Relaxed point defects in Ag2HgSnTeSe3 (P1)

Each is one defect in a periodic cell, named by the atoms that it adds and removes. Nearby atoms may have rearranged, and its site needn't be the most stable one. Unless it was free, the lattice is the bulk crystal's, which may come from another functional.

Se in place of one Ag atom (Ag11Hg6Se19Sn6Te6, charge +3), loosely relaxed in r2SCAN+rVV10:
48
Lattice="-3.0594 -9.4413 -5.8814 3.0312 -9.5021 5.9901 -12.0947 -0.0201 -0.0428" pbc="T T T"
Se -10.536 -10.881 -4.565
Se -4.573 -11.056 -4.507
Te -13.744 -7.605 -4.296
Te -7.673 -7.524 -4.285
Hg -6.533 -9.755 -3.271
Hg -12.308 -9.675 -3.014
Ag -9.47 -12.368 -2.723
Ag -3.555 -12.383 -2.521
Ag -9.548 -6.086 -2.539
Se -3.396 -6.165 -2.416
Se -10.553 -14.453 -1.6
Se -4.487 -14.539 -1.505
Se -4.347 -8.314 -1.503
Se -10.567 -8.171 -1.503
Se -1.439 -4.834 -1.453
Se -7.578 -4.792 -1.438
Se -7.545 -11.197 -1.335
Se -1.534 -11.225 -1.311
Ag -5.728 -6.426 -0.288
Ag -11.625 -12.595 -0.195
Ag -5.57 -12.642 -0.109
Ag -11.733 -6.333 -0.062
Sn -2.838 -15.802 -0.019
Sn -8.924 -15.573 -0.012
Sn -8.938 -9.482 -0.023
Sn -2.972 -3.186 -0.026
Sn -8.901 -3.103 -0.026
Ag -11.992 -18.937 0.07
Sn -2.713 -9.533 0.192
Se -1.335 -14.159 1.334
Se -7.418 -7.872 1.29
Se -7.322 -14.179 1.409
Se -1.377 -7.825 1.512
Te -4.717 -4.625 1.562
Te -10.716 -4.427 1.603
Te -10.715 -10.802 1.657
Te -4.656 -10.793 1.692
Hg -8.942 -12.589 2.628
Hg -9.275 -6.519 2.589
Hg -3.217 -12.898 2.712
Hg -3.3 -6.578 2.876
Ag -6.504 -9.267 3.292
Ag -0.451 -9.333 3.465
Se -1.567 -11.399 4.471
Se 1.572 -8.007 4.466
Se -7.573 -11.244 4.571
Se -4.626 -8.024 4.668
Ag -2.618 -9.445 5.834

Se in place of one Ag atom (Ag11Hg6Se19Sn6Te6, charge +1), loosely relaxed in r2SCAN+rVV10:
48
Lattice="-3.0594 -9.4413 -5.8814 3.0312 -9.5021 5.9901 -12.0947 -0.0201 -0.0428" pbc="T T T"
Se -10.5 -10.988 -4.648
Se -4.443 -11.176 -4.546
Te -13.702 -7.605 -4.43
Te -7.662 -7.713 -4.174
Hg -6.259 -9.865 -3.186
Hg -12.313 -9.852 -3.126
Ag -9.603 -12.414 -2.666
Ag -9.593 -6.151 -2.643
Ag -3.589 -6.096 -2.569
Ag -3.669 -12.495 -2.446
Se -4.402 -8.328 -1.597
Se -10.609 -14.473 -1.451
Se -10.627 -8.237 -1.54
Se -7.603 -11.276 -1.362
Se -7.6 -4.941 -1.393
Se -1.533 -4.94 -1.363
Se -4.666 -14.54 -1.288
Se -1.608 -11.213 -1.343
Ag -5.594 -6.43 -0.29
Ag -11.779 -12.584 -0.081
Sn -8.986 -9.571 -0.058
Ag -11.686 -6.33 -0.081
Sn -8.932 -3.19 -0.071
Sn -8.813 -15.603 -0.005
Sn -2.925 -3.262 0.024
Ag -5.621 -12.507 0.051
Sn -2.841 -9.467 0.097
Sn -2.955 -15.705 0.213
Se -7.325 -8.026 1.187
Se -7.46 -14.07 1.504
Se -1.439 -14.11 1.494
Se -1.306 -7.908 1.484
Te -4.755 -4.617 1.591
Te -10.727 -10.796 1.711
Te -10.699 -4.447 1.666
Te -4.642 -10.675 1.826
Hg -8.877 -6.333 2.3
Hg -3.188 -6.55 2.698
Hg -3.371 -12.856 2.852
Hg -9.351 -12.81 2.951
Ag -6.595 -8.943 3.52
Ag -0.376 -9.254 3.595
Se -7.328 -11.442 4.261
Se -1.432 -11.446 4.439
Se 1.568 -7.65 4.43
Se -4.462 -7.968 4.614
Se -8.577 -8.949 5.408
Ag -2.526 -9.522 5.806

Se in place of one Hg atom (Ag12Hg5Se19Sn6Te6, charge +2), loosely relaxed in r2SCAN+rVV10:
48
Lattice="-3.0594 -9.4413 -5.8814 3.0312 -9.5021 5.9901 -12.0947 -0.0201 -0.0428" pbc="T T T"
Se -10.471 -10.993 -4.616
Se -4.451 -10.98 -4.563
Te -7.656 -7.601 -4.293
Te -13.59 -7.821 -4.067
Hg -6.305 -9.717 -3.193
Se -11.957 -9.754 -2.882
Ag -9.472 -5.96 -2.732
Ag -3.56 -12.448 -2.626
Ag -3.522 -6.099 -2.575
Ag -9.672 -12.437 -2.545
Se -4.554 -8.194 -1.529
Se -10.494 -7.992 -1.506
Se -10.588 -14.6 -1.43
Se -4.495 -14.506 -1.429
Se -7.637 -11.184 -1.421
Se -1.607 -11.074 -1.425
Se -7.543 -4.822 -1.415
Se -1.544 -4.804 -1.419
Ag -11.749 -12.573 -0.266
Ag -5.637 -6.286 -0.155
Ag -5.708 -12.582 -0.14
Ag -11.86 -6.265 -0.075
Sn -8.986 -3.161 -0.108
Sn -8.909 -9.498 0.004
Sn -2.888 -3.14 0.003
Sn -8.911 -15.8 0.085
Sn -2.826 -15.78 0.055
Sn -2.92 -9.341 0.059
Se -7.433 -7.874 1.298
Se -1.296 -14.2 1.375
Se -7.517 -14.088 1.36
Se -1.422 -7.831 1.474
Te -10.805 -10.746 1.577
Te -10.648 -4.516 1.646
Te -4.605 -10.844 1.663
Te -4.678 -4.474 1.657
Hg -9.4 -12.797 2.715
Hg -3.146 -12.907 2.759
Hg -9.247 -6.609 2.764
Hg -3.254 -6.474 2.863
Ag -6.508 -9.328 3.269
Ag -0.478 -9.257 3.466
Se -7.587 -11.357 4.413
Se -1.501 -11.402 4.464
Se -4.578 -8.07 4.556
Se 1.574 -8.067 4.605
Ag -2.583 -9.44 5.743
Ag -8.578 -9.45 5.885

Se in place of one Hg atom (Ag12Hg5Se19Sn6Te6, charge +1, atomic moments summing to 0.7 μB), loosely relaxed in r2SCAN+rVV10:
48
Lattice="-3.0594 -9.4413 -5.8814 3.0312 -9.5021 5.9901 -12.0947 -0.0201 -0.0428" pbc="T T T"
Se -10.432 -11.033 -4.678
Se -4.43 -10.946 -4.595
Te -7.693 -7.614 -4.321
Te -13.532 -7.77 -4.106
Hg -6.253 -9.665 -3.187
Ag -3.534 -12.431 -2.67
Ag -3.462 -6.167 -2.681
Ag -9.536 -5.994 -2.746
Se -11.763 -10.086 -2.561
Ag -9.612 -12.417 -2.544
Se -10.616 -14.535 -1.483
Se -4.507 -14.476 -1.453
Se -4.563 -8.157 -1.5
Se -10.514 -8.097 -1.535
Se -7.595 -11.154 -1.42
Se -7.598 -4.856 -1.422
Se -1.567 -4.804 -1.445
Se -1.633 -11.182 -1.264
Ag -11.86 -6.29 -0.167
Ag -11.698 -12.616 -0.103
Ag -5.7 -12.573 -0.125
Ag -5.661 -6.239 -0.138
Sn -8.973 -3.128 -0.121
Sn -2.862 -15.753 0.049
Sn -8.891 -9.497 0.023
Sn -2.871 -3.114 -0.021
Sn -8.997 -15.779 0.066
Sn -2.947 -9.372 0.059
Se -7.517 -14.106 1.321
Se -7.441 -7.85 1.318
Se -1.373 -14.183 1.413
Se -1.412 -7.848 1.428
Te -10.743 -10.73 1.644
Te -10.683 -4.522 1.568
Te -4.636 -4.445 1.649
Te -4.653 -10.814 1.696
Hg -9.346 -12.824 2.724
Hg -3.226 -12.894 2.786
Hg -9.279 -6.573 2.753
Hg -3.234 -6.477 2.812
Ag -6.53 -9.286 3.32
Ag -0.497 -9.242 3.458
Se -1.499 -11.399 4.436
Se -7.608 -11.344 4.414
Se -4.581 -8 4.531
Se 1.55 -8.035 4.6
Ag -2.64 -9.443 5.708
Ag -8.556 -9.383 5.861

Te in place of one Ag atom (Ag11Hg6Se18Sn6Te7, charge +3), loosely relaxed in r2SCAN+rVV10:
48
Lattice="-3.0594 -9.4413 -5.8814 3.0312 -9.5021 5.9901 -12.0947 -0.0201 -0.0428" pbc="T T T"
Te -13.905 -7.845 -4.564
Se -4.365 -11.213 -4.481
Se -10.48 -10.902 -4.527
Te -7.629 -7.658 -4.138
Hg -6.19 -9.817 -3.229
Hg -12.35 -9.767 -3.044
Ag -9.52 -12.452 -2.668
Ag -9.496 -6.052 -2.652
Ag -3.46 -6.127 -2.62
Ag -3.477 -12.514 -2.371
Se -4.393 -8.28 -1.605
Se -10.598 -8.127 -1.559
Se -10.685 -14.409 -1.446
Se -7.621 -11.176 -1.403
Se -1.484 -4.904 -1.405
Se -7.544 -4.921 -1.317
Se -4.676 -14.459 -1.244
Se -1.559 -11.156 -1.21
Ag -5.564 -6.428 -0.243
Sn -9.001 -15.756 -0.089
Sn -8.974 -9.474 -0.084
Ag -5.89 -12.558 0.015
Ag -11.736 -6.342 -0.035
Sn -2.868 -3.236 0.002
Ag -11.736 -12.547 0.061
Sn -2.84 -9.351 0.101
Sn -8.791 -3.157 0.056
Sn -2.95 -15.607 0.259
Se -7.28 -8.021 1.259
Se -7.594 -14.252 1.41
Se -1.35 -7.819 1.503
Se -1.397 -14.054 1.559
Te -4.694 -4.574 1.584
Te -10.698 -4.418 1.621
Te -4.613 -10.867 1.721
Te -10.686 -10.642 1.78
Hg -8.836 -6.268 2.262
Hg -9.533 -12.938 2.621
Hg -3.192 -6.485 2.835
Hg -3.184 -12.807 3.082
Ag -6.447 -9.498 3.281
Ag -0.42 -9.136 3.604
Se -7.353 -11.687 4.281
Se 1.477 -7.472 4.362
Se -4.582 -8.071 4.526
Se -1.398 -11.296 4.554
Te -8.786 -9.374 5.082
Ag -2.633 -9.41 5.882

Te in place of one Ag atom (Ag11Hg6Se18Sn6Te7, charge +1), loosely relaxed in r2SCAN+rVV10:
48
Lattice="-3.0594 -9.4413 -5.8814 3.0312 -9.5021 5.9901 -12.0947 -0.0201 -0.0428" pbc="T T T"
Se -10.491 -11.011 -4.63
Se -4.547 -11.175 -4.457
Te -13.653 -7.624 -4.401
Te -7.705 -7.693 -4.189
Hg -12.342 -9.87 -3.14
Hg -6.39 -9.849 -3.127
Ag -9.589 -12.443 -2.657
Ag -9.622 -6.152 -2.595
Ag -3.545 -6.079 -2.589
Ag -3.648 -12.48 -2.402
Se -4.347 -8.358 -1.69
Se -10.633 -8.271 -1.545
Se -10.606 -14.474 -1.389
Se -7.568 -4.962 -1.414
Se -4.701 -14.497 -1.251
Se -7.637 -11.293 -1.295
Se -1.582 -11.228 -1.315
Se -1.535 -4.919 -1.324
Ag -5.489 -6.446 -0.383
Ag -11.64 -6.322 -0.12
Sn -8.787 -15.624 0.019
Ag -11.76 -12.576 -0.02
Sn -9.018 -9.564 -0.02
Sn -8.89 -3.245 -0.042
Ag -5.618 -12.471 0.104
Sn -2.831 -9.449 0.068
Sn -2.967 -3.259 0.051
Sn -2.971 -15.706 0.194
Se -7.333 -7.934 1.066
Se -1.289 -7.891 1.434
Se -7.463 -14.07 1.532
Se -1.459 -14.115 1.49
Te -4.777 -4.672 1.584
Te -10.702 -4.452 1.667
Te -10.738 -10.776 1.785
Te -4.624 -10.615 1.836
Hg -8.847 -6.309 2.365
Hg -3.116 -6.523 2.707
Hg -3.404 -12.852 2.813
Hg -9.356 -12.816 2.972
Ag -6.592 -8.756 3.418
Ag -0.489 -9.24 3.591
Se -7.167 -11.502 4.175
Se -1.454 -11.468 4.431
Se 1.46 -7.616 4.357
Se -4.433 -7.952 4.596
Te -8.557 -9.188 5.311
Ag -2.528 -9.537 5.797

Te in place of one Ag atom (Ag11Hg6Se18Sn6Te7, charge +2, atomic moments summing to 0.7 μB), relaxed in r2SCAN+rVV10:
48
Lattice="-3.0594 -9.4413 -5.8814 3.0312 -9.5021 5.9901 -12.0947 -0.0201 -0.0428" pbc="T T T"
Se -10.485 -10.938 -4.58
Se -4.407 -11.213 -4.462
Te -13.82 -7.751 -4.516
Te -7.652 -7.661 -4.132
Hg -6.245 -9.832 -3.219
Hg -12.36 -9.811 -3.106
Ag -9.602 -12.452 -2.653
Ag -9.554 -6.089 -2.587
Ag -3.524 -6.111 -2.566
Ag -3.569 -12.5 -2.339
Se -4.404 -8.314 -1.609
Se -10.63 -8.19 -1.545
Se -10.665 -14.459 -1.424
Se -7.645 -11.219 -1.4
Se -1.508 -4.923 -1.371
Se -1.563 -11.184 -1.261
Se -7.558 -4.929 -1.334
Se -4.715 -14.484 -1.235
Ag -5.544 -6.424 -0.262
Sn -8.982 -9.507 -0.078
Ag -11.669 -6.303 -0.064
Sn -8.906 -15.706 -0.049
Ag -11.744 -12.553 0.025
Ag -5.828 -12.505 0.033
Sn -8.853 -3.171 0.01
Sn -2.889 -3.245 0.03
Sn -2.828 -9.388 0.082
Sn -2.973 -15.633 0.243
Se -7.278 -8.031 1.211
Se -7.543 -14.183 1.472
Se -1.408 -14.087 1.536
Se -1.318 -7.846 1.463
Te -4.722 -4.586 1.599
Te -4.591 -10.795 1.748
Te -10.685 -4.42 1.673
Te -10.702 -10.678 1.767
Hg -8.805 -6.274 2.236
Hg -9.514 -12.923 2.712
Hg -3.16 -6.504 2.756
Hg -3.24 -12.839 3.003
Ag -6.399 -9.333 3.342
Ag -0.445 -9.166 3.601
Se -7.333 -11.622 4.24
Se 1.438 -7.475 4.328
Se -1.396 -11.36 4.506
Se -4.491 -8.021 4.566
Te -8.708 -9.225 5.114
Ag -2.558 -9.459 5.865

Te in place of one Hg atom (Ag12Hg5Se18Sn6Te7, charge +2), relaxed in r2SCAN+rVV10:
48
Lattice="-3.0594 -9.4413 -5.8814 3.0312 -9.5021 5.9901 -12.0947 -0.0201 -0.0428" pbc="T T T"
Se -10.349 -11.048 -4.827
Se -4.449 -10.966 -4.57
Te -7.657 -7.637 -4.357
Te -13.533 -7.832 -4.058
Hg -6.303 -9.709 -3.195
Te -11.814 -9.866 -2.776
Ag -9.483 -6.001 -2.839
Ag -9.7 -12.371 -2.606
Ag -3.644 -12.44 -2.614
Ag -3.516 -6.115 -2.548
Se -10.593 -14.559 -1.455
Se -4.581 -8.194 -1.507
Se -7.571 -4.886 -1.455
Se -4.504 -14.531 -1.431
Se -7.636 -11.183 -1.426
Se -10.467 -7.943 -1.414
Se -1.53 -4.822 -1.416
Se -1.738 -11.114 -1.271
Ag -11.747 -12.576 -0.231
Ag -5.654 -12.557 -0.159
Ag -5.629 -6.254 -0.152
Sn -8.971 -3.195 -0.149
Sn -2.813 -15.78 0.043
Ag -11.888 -6.214 0.017
Sn -2.876 -3.118 -0.036
Sn -8.931 -15.779 0.073
Sn -8.839 -9.489 0.052
Sn -3.008 -9.347 0.135
Se -7.528 -14.059 1.324
Se -1.303 -14.219 1.401
Se -7.399 -7.851 1.352
Se -1.47 -7.81 1.474
Te -10.785 -10.732 1.575
Te -4.67 -4.444 1.646
Te -10.617 -4.452 1.697
Te -4.684 -10.841 1.754
Hg -3.198 -12.94 2.723
Hg -9.422 -12.82 2.712
Hg -9.264 -6.597 2.754
Hg -3.312 -6.473 2.864
Ag -6.578 -9.319 3.366
Ag -0.461 -9.22 3.433
Se -1.429 -11.428 4.339
Se -7.636 -11.399 4.436
Se -4.588 -8.059 4.57
Se 1.599 -8.069 4.603
Ag -2.475 -9.434 5.608
Ag -8.56 -9.448 5.89

Te in place of one Hg atom (Ag12Hg5Se18Sn6Te7, charge +1, atomic moments summing to 0.7 μB), loosely relaxed in r2SCAN+rVV10:
48
Lattice="-3.0594 -9.4413 -5.8814 3.0312 -9.5021 5.9901 -12.0947 -0.0201 -0.0428" pbc="T T T"
Se -4.429 -10.932 -4.599
Te -7.701 -7.677 -4.406
Te -13.528 -7.755 -4.132
Hg -6.233 -9.642 -3.172
Ag -9.566 -6.094 -2.817
Ag -3.439 -6.189 -2.694
Ag -3.567 -12.378 -2.634
Te -11.754 -10.206 -2.632
Ag -9.691 -12.266 -2.475
Se -10.573 -14.513 -1.496
Se -4.504 -14.486 -1.48
Se -10.51 -8.126 -1.466
Se -4.6 -8.13 -1.458
Se -7.626 -4.936 -1.478
Se -7.56 -11.147 -1.4
Se -1.56 -4.841 -1.405
Se -1.744 -11.236 -1.056
Sn -8.935 -3.161 -0.174
Ag -5.623 -12.572 -0.114
Ag -11.828 -6.268 -0.106
Ag -5.665 -6.183 -0.096
Sn -2.869 -15.755 0.031
Ag -11.641 -12.65 -0.022
Sn -2.872 -3.095 -0.043
Sn -8.982 -15.784 0.065
Sn -8.818 -9.491 0.077
Sn -3.02 -9.359 0.127
Se -7.235 -1.627 0.978
Se -7.517 -14.095 1.315
Se -1.395 -14.202 1.425
Se -7.428 -7.806 1.373
Se -1.462 -7.804 1.429
Te -10.644 -4.451 1.602
Te -10.718 -10.717 1.677
Te -4.669 -4.366 1.672
Te -4.74 -10.786 1.781
Hg -9.394 -12.888 2.731
Hg -3.308 -12.93 2.723
Hg -9.295 -6.529 2.774
Hg -3.315 -6.452 2.789
Ag -6.632 -9.258 3.419
Ag -0.488 -9.178 3.424
Se -1.388 -11.445 4.263
Se -7.636 -11.4 4.419
Se -4.582 -8.004 4.523
Se 1.574 -8.026 4.602
Ag -2.497 -9.462 5.527
Ag -8.538 -9.4 5.842

Ag in place of one Se atom (Ag13Hg6Se17Sn6Te6, charge +1), loosely relaxed in r2SCAN+rVV10:
48
Lattice="-3.0594 -9.4413 -5.8814 3.0312 -9.5021 5.9901 -12.0947 -0.0201 -0.0428" pbc="T T T"
Se -10.573 -10.974 -4.521
Se -4.465 -10.946 -4.523
Te -13.766 -7.683 -4.391
Te -7.773 -7.618 -4.268
Hg -12.412 -9.679 -3.098
Hg -6.214 -9.641 -3.005
Ag -9.617 -12.504 -2.648
Ag -3.371 -6.109 -2.607
Ag -3.61 -12.423 -2.496
Ag -9.484 -6.201 -2.337
Se -1.459 -4.619 -1.659
Se -10.583 -14.508 -1.396
Se -7.718 -11.114 -1.388
Se -10.743 -8.196 -1.369
Se -4.542 -8.086 -1.445
Se -7.605 -4.734 -1.425
Se -1.595 -11.165 -1.27
Se -4.77 -14.452 -1.237
Ag -5.589 -12.182 -0.271
Ag -11.923 -6.089 -0.239
Ag -11.715 -12.554 -0.058
Ag -5.824 -6.236 -0.075
Sn -2.806 -3.111 -0.093
Sn -2.903 -9.395 0.049
Sn -8.991 -3.107 0.004
Sn -2.929 -15.75 0.103
Sn -9.029 -9.449 0.09
Sn -8.897 -15.635 0.182
Ag -6.389 -14.658 0.972
Se -1.411 -14.18 1.425
Se -7.47 -7.888 1.414
Se -1.382 -7.82 1.378
Te -4.58 -4.443 1.605
Te -10.735 -4.5 1.68
Te -10.355 -11.13 1.842
Te -4.65 -10.695 1.79
Hg -8.454 -13.29 2.268
Hg -3.324 -6.622 2.71
Hg -3.106 -12.736 2.806
Hg -9.262 -6.525 2.785
Ag -0.317 -9.445 3.106
Ag -6.642 -9.307 3.49
Se -7.62 -11.512 4.383
Se -1.485 -11.276 4.505
Se 1.403 -8.004 4.536
Se -4.63 -7.974 4.575
Ag -8.758 -9.521 5.664
Ag -2.803 -9.475 5.827

Ag in place of one Se atom (Ag13Hg6Se17Sn6Te6, charge -1), relaxed in r2SCAN+rVV10:
48
Lattice="-3.0594 -9.4413 -5.8814 3.0312 -9.5021 5.9901 -12.0947 -0.0201 -0.0428" pbc="T T T"
Se -4.515 -10.873 -4.507
Te -13.602 -7.44 -4.46
Se -10.596 -10.906 -4.416
Te -7.775 -7.536 -4.215
Hg -12.534 -9.521 -3.125
Hg -6.286 -9.628 -3.01
Ag -3.539 -12.492 -2.656
Ag -3.35 -6.084 -2.668
Ag -9.754 -12.507 -2.562
Ag -9.537 -6.018 -2.396
Se -10.619 -8.195 -1.473
Se -4.529 -8.072 -1.453
Se -1.536 -4.579 -1.547
Se -10.712 -14.551 -1.4
Se -7.755 -11.132 -1.404
Se -4.712 -14.521 -1.346
Se -1.581 -11.159 -1.349
Se -7.556 -4.74 -1.206
Ag -5.567 -12.235 -0.462
Ag -11.908 -6.197 -0.325
Sn -8.628 -15.578 -0.121
Ag -11.758 -12.53 -0.059
Ag -5.902 -18.822 0.031
Sn -2.925 -9.448 0.012
Sn -2.891 -3.073 -0.032
Sn -2.932 -15.754 0.1
Sn -9.078 -9.496 0.116
Ag -5.649 -6.253 0.073
Sn -8.987 -3.03 0.089
Ag -6.286 -14.574 0.948
Se -1.363 -7.906 1.328
Se -1.474 -14.135 1.434
Se -7.529 -7.884 1.367
Te -10.762 -4.573 1.589
Te -4.693 -10.819 1.674
Te -4.556 -4.406 1.779
Te -10.258 -11.276 1.865
Hg -3.346 -6.736 2.649
Hg -8.161 -13.47 2.652
Ag -0.187 -9.628 2.927
Hg -9.266 -6.52 2.853
Hg -3.206 -12.786 2.966
Ag -6.806 -9.366 3.372
Se -4.669 -8.208 4.367
Se 1.336 -8.045 4.528
Se -7.712 -11.385 4.622
Se -1.535 -11.213 4.562
Ag -8.75 -9.305 5.782

Ag in place of one Se atom (Ag13Hg6Se17Sn6Te6, charge -3), relaxed in r2SCAN+rVV10:
48
Lattice="-3.0594 -9.4413 -5.8814 3.0312 -9.5021 5.9901 -12.0947 -0.0201 -0.0428" pbc="T T T"
Se -10.784 -10.762 -4.681
Se -4.393 -11.024 -4.418
Te -7.633 -7.748 -4.268
Te -13.489 -8.463 -3.717
Ag -3.2 -12.849 -2.926
Ag -9.488 -12.012 -2.864
Hg -5.944 -9.493 -2.833
Ag -3.195 -6.537 -2.791
Ag -9.651 -6.202 -2.659
Hg -13.131 -11.043 -2.459
Se -10.604 -8.453 -1.802
Se -10.251 -14.236 -1.677
Se -7.618 -4.737 -1.611
Se -1.557 -4.73 -1.621
Se -4.467 -14.383 -1.261
Se -7.517 -11.124 -1.31
Se -4.678 -7.911 -1.093
Ag -11.852 -6.489 -0.632
Ag -12.078 -12.712 -0.518
Sn -2.449 -9.125 -0.257
Ag -2.684 -12.081 -0.236
Sn -8.918 -3.038 -0.186
Sn -8.986 -9.414 -0.077
Sn -2.794 -3.139 -0.011
Ag -11.801 -18.807 0.083
Sn -2.859 -15.833 0.123
Ag -6.097 -6.059 0.099
Ag -5.577 -12.397 0.175
Sn -9.303 -15.768 0.4
Te -10.606 -4.804 1.179
Te -10.835 -10.948 1.346
Se -1.247 -14.309 1.43
Se -7.341 -14.143 1.355
Se -7.57 -7.928 1.444
Se -1.37 -7.444 1.521
Te -4.305 -10.537 1.73
Te -4.631 -4.367 1.669
Hg -9.117 -12.722 2.601
Hg -2.974 -12.69 2.859
Hg -3.389 -6.512 2.935
Hg -9.025 -6.198 2.992
Ag -0.214 -9.178 3.078
Ag -6.401 -9.268 3.376
Se -7.651 -11.253 4.445
Se -1.267 -11.198 4.454
Se 1.645 -7.93 4.551
Se -4.635 -7.89 4.725
Ag -2.769 -9.548 5.823

Ag in place of one Te atom (Ag13Hg6Se18Sn6Te5, charge +1), loosely relaxed in r2SCAN+rVV10:
48
Lattice="-3.0594 -9.4413 -5.8814 3.0312 -9.5021 5.9901 -12.0947 -0.0201 -0.0428" pbc="T T T"
Se -10.57 -10.997 -4.572
Se -4.507 -11.101 -4.364
Te -7.687 -7.583 -4.274
Ag -2.267 -7.653 -3.902
Hg -12.344 -9.512 -3.293
Hg -6.397 -9.684 -3.129
Ag -9.435 -12.408 -2.702
Ag -9.472 -5.955 -2.601
Ag -3.277 -12.505 -2.506
Ag -3.652 -5.669 -2.391
Se -4.103 -8.211 -1.911
Se -10.553 -8.124 -1.649
Se -4.465 -14.551 -1.492
Se -10.338 -14.531 -1.387
Se -1.41 -11.07 -1.416
Se -1.422 -4.769 -1.426
Se -7.486 -4.748 -1.439
Se -7.56 -11.202 -1.327
Ag -5.539 -6.525 -0.402
Ag -11.683 -12.663 -0.212
Sn -8.99 -9.453 -0.081
Ag -11.885 -6.495 -0.098
Sn -8.971 -3.137 -0.103
Ag -12.03 -0.206 -0.118
Ag -5.783 -12.856 -0.015
Sn -2.783 -9.425 0.002
Sn -2.853 -3.181 -0.008
Sn -2.842 -15.783 0.07
Sn -9.321 -16.116 0.434
Se -7.413 -7.841 1.16
Se -7.633 -14.355 1.37
Se -1.353 -14.131 1.364
Te -4.643 -10.852 1.502
Se -1.571 -7.779 1.524
Te -10.668 -4.603 1.517
Te -4.693 -4.642 1.485
Te -10.718 -10.8 1.597
Hg -9.134 -12.712 2.768
Hg -8.917 -6.303 2.795
Hg -3.097 -12.676 2.877
Ag -6.35 -9.174 3.119
Hg -3.482 -6.503 3.109
Ag -0.231 -9.111 3.342
Se -7.46 -11.204 4.395
Se -1.315 -11.252 4.452
Se 1.74 -7.897 4.603
Se -4.665 -8.098 4.799
Ag -2.635 -9.551 5.895

Ag in place of one Te atom (Ag13Hg6Se18Sn6Te5, charge -1), relaxed in r2SCAN+rVV10:
48
Lattice="-3.0594 -9.4413 -5.8814 3.0312 -9.5021 5.9901 -12.0947 -0.0201 -0.0428" pbc="T T T"
Se -10.861 -10.743 -4.476
Se -4.515 -11.146 -4.429
Te -7.686 -7.607 -4.23
Hg -13.539 -9.366 -3.634
Hg -6.403 -9.778 -3.183
Ag -9.44 -12.112 -2.873
Ag -3.148 -12.415 -2.522
Ag -9.581 -6.096 -2.421
Ag -3.453 -6.191 -2.161
Se -10.587 -8.385 -1.761
Se -10.251 -14.269 -1.587
Se -4.372 -14.485 -1.491
Se -1.403 -4.787 -1.522
Se -4.521 -8.364 -1.45
Se -7.532 -4.803 -1.359
Se -7.558 -11.195 -1.271
Se -1.324 -11.025 -1.332
Ag -11.639 -6.495 -0.327
Ag -11.754 -12.742 -0.1
Sn -8.995 -9.42 -0.059
Ag -5.679 -6.442 -0.112
Ag -5.641 -12.717 -0.037
Sn -2.835 -3.244 -0.047
Sn -8.899 -3.058 -0.033
Ag -5.864 -0.071 0.018
Sn -2.866 -15.823 0.082
Sn -2.793 -9.514 0.09
Sn -9.172 -15.85 0.274
Ag 0.467 -16.615 1.312
Se -7.482 -7.9 1.345
Se -7.312 -14.305 1.385
Se -1.392 -7.794 1.391
Te -10.688 -4.611 1.448
Se -1.191 -14.424 1.491
Te -10.651 -10.88 1.628
Te -4.632 -4.543 1.589
Te -4.463 -10.985 1.726
Hg -8.945 -12.765 2.65
Hg -3.241 -6.553 2.937
Hg -8.931 -6.201 2.872
Hg -2.899 -12.872 3.037
Ag -6.268 -9.288 3.185
Ag -0.245 -9.214 3.264
Se -7.477 -11.26 4.422
Se -1.354 -11.223 4.56
Se 1.7 -7.901 4.55
Se -4.567 -7.985 4.656
Ag -8.948 -9.634 5.851

Ag in place of one Hg atom (Ag13Hg5Se18Sn6Te6, charge -1), relaxed in r2SCAN+rVV10:
48
Lattice="-3.0594 -9.4413 -5.8814 3.0312 -9.5021 5.9901 -12.0947 -0.0201 -0.0428" pbc="T T T"
Se -10.502 -10.95 -4.579
Se -4.442 -10.974 -4.535
Te -7.697 -7.6 -4.275
Te -13.657 -7.656 -4.228
Ag -12.309 -9.736 -3.131
Hg -6.274 -9.654 -3.139
Ag -9.617 -12.335 -2.571
Ag -9.617 -6.093 -2.558
Ag -3.473 -6.105 -2.632
Ag -3.569 -12.4 -2.507
Se -10.592 -8.267 -1.581
Se -10.543 -14.497 -1.496
Se -4.539 -14.545 -1.464
Se -4.504 -8.187 -1.488
Se -7.58 -11.153 -1.359
Se -1.555 -11.159 -1.379
Se -7.58 -4.857 -1.413
Se -1.522 -4.832 -1.379
Ag -11.739 -12.594 -0.167
Ag -11.64 -6.322 -0.21
Ag -5.645 -12.604 -0.114
Ag -5.65 -6.284 -0.132
Sn -2.85 -9.482 0.001
Sn -8.922 -9.415 -0.021
Sn -8.868 -3.123 -0.012
Sn -2.86 -3.125 -0.015
Sn -8.966 -15.789 0.075
Sn -2.877 -15.765 0.066
Se -7.447 -14.179 1.387
Se -1.416 -14.155 1.418
Se -7.444 -7.852 1.386
Se -1.393 -7.85 1.355
Te -10.681 -10.795 1.638
Te -10.694 -4.478 1.6
Te -4.656 -10.764 1.682
Te -4.637 -4.451 1.657
Hg -3.257 -6.565 2.726
Hg -9.28 -12.862 2.774
Hg -3.259 -12.842 2.796
Hg -9.28 -6.514 2.766
Ag -6.554 -9.273 3.4
Ag -0.451 -9.239 3.366
Se -7.516 -11.421 4.444
Se -1.446 -11.378 4.424
Se -4.534 -8.02 4.548
Se 1.545 -8.027 4.598
Ag -8.594 -9.478 5.819
Ag -2.619 -9.496 5.807
